Relaxed surfaces of LiHf2N3 (P-3m1)

Miller indices refer to the conventional cell with roughly a = 3.2 Å, c = 7.5 Å. A slab's termination, or an adsorbate's site, needn't be the most stable one. Unless it was free, the lattice is the bulk crystal's, which may come from another functional.

A (0001) slab (8 Hf, 4 Li and 12 N atoms), relaxed in r2SCAN:
24
Lattice="3.2145 0 0 0 5.5676 0 0 0 30.4848" pbc="T T F"
Li 0 5.494 7.915
N 1.607 0.874 8.917
N 0 3.778 9.015
Hf 0 1.901 9.87
Hf 1.607 4.632 10.015
N 1.607 2.765 11.346
N 0 0.017 11.396
Hf 1.607 0.932 12.783
Hf 0 3.711 12.811
N 0 1.862 13.779
N 1.607 4.636 13.773
Li 0 0.016 15.245
Li 1.607 2.768 15.24
N 1.607 0.922 16.705
N 0 3.715 16.712
Hf 0 1.852 17.702
Hf 1.607 4.64 17.674
N 0 0.019 19.139
N 1.607 2.767 19.088
Hf 0 3.72 20.47
Hf 1.607 0.883 20.614
N 1.607 4.573 21.47
N 0 1.91 21.567
Li 1.607 2.857 22.57

A (0001) slab (4 Hf, 2 Li and 6 N atoms), relaxed in r2SCAN with the first 4 atoms held:
12
Lattice="3.2145 0 0 -1.6072 2.7838 0 0 0 29.0179" pbc="T T F"
Hf 1.607 0.928 12.796
N 0 1.856 13.776
Li 0 0 15.242
N 1.607 0.928 16.709
Li 0 0 7.807
N 1.607 0.928 8.863
Hf 0 1.856 9.989
N 0 0 11.32
Hf 0 1.856 17.744
N 0 0 19.062
Hf 1.607 0.928 20.617
N 0 1.856 21.42
